Relaxed crystal structures

CsGeIO6 (P312), relaxed in r2SCAN+rVV10:
{"group": "P312", "cell": {"a": 5.026, "c": 6.803}, "sites": [["Cs", "1a", 0, 0, 0], ["Ge", "1d", "1/3", "2/3", 0.5], ["I", "1f", "2/3", "1/3", 0.5], ["O", "6l", 0.3835, 0.0019, 0.6574]]}

CsMnIO6 (P312), relaxed in r2SCAN+rVV10:
{"group": "P312", "cell": {"a": 5.022, "c": 6.777}, "sites": [["Cs", "1a", 0, 0, 0], ["Mn", "1d", "1/3", "2/3", 0.5], ["I", "1f", "2/3", "1/3", 0.5], ["O", "6l", 0.381, 0.0016, 0.6567]]}

CsSiIO6 (P312), relaxed in r2SCAN+rVV10:
{"group": "P312", "cell": {"a": 4.882, "c": 6.814}, "sites": [["Cs", "1a", 0, 0, 0], ["Si", "1d", "1/3", "2/3", 0.5], ["I", "1f", "2/3", "1/3", 0.5], ["O", "6l", 0.376, -0.0136, 0.6523]]}

CsAsTeO6 (P312), relaxed in r2SCAN+rVV10:
{"group": "P312", "cell": {"a": 5.015, "c": 6.803}, "sites": [["Cs", "1a", 0, 0, 0], ["As", "1d", "1/3", "2/3", 0.5], ["Te", "1f", "2/3", "1/3", 0.5], ["O", "6l", 0.3761, -0.0132, 0.6568]]}

CsPTeO6 (P312), relaxed in r2SCAN+rVV10:
{"group": "P312", "cell": {"a": 4.859, "c": 6.782}, "sites": [["Cs", "1a", 0, 0, 0], ["P", "1d", "1/3", "2/3", 0.5], ["Te", "1f", "2/3", "1/3", 0.5], ["O", "6l", 0.3652, -0.0316, 0.6498]]}

CsAsSO6 (Cmcm), relaxed in r2SCAN+rVV10:
{"group": "Cmcm", "cell": {"a": 5.769, "b": 18.798, "c": 5.321}, "sites": [["Cs", "4c", 0, 0.3499, 0.25], ["As", "4a", 0, 0, 0], ["S", "4c", 0, 0.151, 0.25], ["O", "8f", 0, 0.1027, 0.0171], ["O", "8g", 0.2117, 0.1919, 0.25], ["O", "8g", 0.21, -0.0045, 0.25]]}

CsAsSO6 (P21/m), relaxed in r2SCAN+rVV10:
{"group": "P2_1/m", "cell": {"a": 5.813, "b": 5.339, "c": 8.856, "beta": 91.64}, "sites": [["Cs", "2e", 0.4848, 0.25, 0.69], ["As", "2a", 0, 0, 0], ["S", "2e", 0.0193, 0.25, 0.317], ["O", "2e", 0.209, 0.25, 0.0022], ["O", "2e", 0.258, 0.25, 0.3667], ["O", "2e", 0.7932, 0.25, 0.9778], ["O", "2e", 0.8516, 0.25, 0.4333], ["O", "4f", 0.0278, 0.5193, 0.7831]]}

CsPSO6 (P21/m), relaxed in r2SCAN+rVV10:
{"group": "P2_1/m", "cell": {"a": 5.96, "b": 4.991, "c": 8.649, "beta": 92.26}, "sites": [["Cs", "2e", 0.4804, 0.25, 0.7027], ["P", "2a", 0, 0, 0], ["S", "2e", 0.0188, 0.25, 0.3133], ["O", "2e", 0.1876, 0.25, 0.0071], ["O", "2e", 0.2492, 0.25, 0.3708], ["O", "2e", 0.8136, 0.25, 0.9825], ["O", "2e", 0.8499, 0.25, 0.4273], ["O", "4f", 0.0229, 0.5068, 0.7921]]}

CsPSO6 (P21/m), relaxed in r2SCAN:
{"group": "P2_1/m", "cell": {"a": 6.076, "b": 4.999, "c": 8.837, "beta": 93.32}, "sites": [["Cs", "2e", 0.4753, 0.25, 0.7031], ["P", "2a", 0, 0, 0], ["S", "2e", 0.0174, 0.25, 0.307], ["O", "2e", 0.1841, 0.25, 0.0096], ["O", "2e", 0.2438, 0.25, 0.366], ["O", "2e", 0.8172, 0.25, 0.9792], ["O", "2e", 0.8521, 0.25, 0.417], ["O", "4f", 0.0246, 0.5075, 0.7967]]}

CsPSO6 (P21), relaxed in r2SCAN+rVV10:
{"group": "P2_1", "cell": {"a": 6.063, "b": 4.688, "c": 10.302, "beta": 99.6}, "sites": [["Cs", "2a", 0.5396, 0.47, 0.2763], ["P", "2a", 0.9226, -0.0132, 0.0726], ["S", "2a", 0.0695, 0.9129, 0.352], ["O", "2a", -0.0839, 0.2584, -0.0208], ["O", "2a", 0.6962, 0.8825, 0.0734], ["O", "2a", 0.068, 1.0954, 0.2011], ["O", "2a", 0.0513, 0.6216, 0.3068], ["O", "2a", 0.286, 1.0012, 0.4189], ["O", "2a", 0.8758, 1.0275, 0.3965]]}

CsPSO6 (P1), relaxed in r2SCAN+rVV10:
{"group": "P1", "cell": {"a": 8.089, "b": 4.519, "c": 6.286, "alpha": 91.39, "beta": 136.31, "gamma": 87.24}, "sites": [["Cs", "1a", 0.263, 0.73, 0.581], ["P", "1a", -0.0122, 0.2879, 0.8359], ["S", "1a", 0.6816, 0.8074, 0.442], ["O", "1a", 0.7207, 0.1231, 0.5732], ["O", "1a", 0.1056, 0.2532, -0.2627], ["O", "1a", 0.4444, 0.7352, 0.2753], ["O", "1a", 0.7537, 0.7826, 0.2913], ["O", "1a", 0.865, 0.6284, 0.7575], ["O", "1a", 0.0938, 1.2228, 0.1425]]}
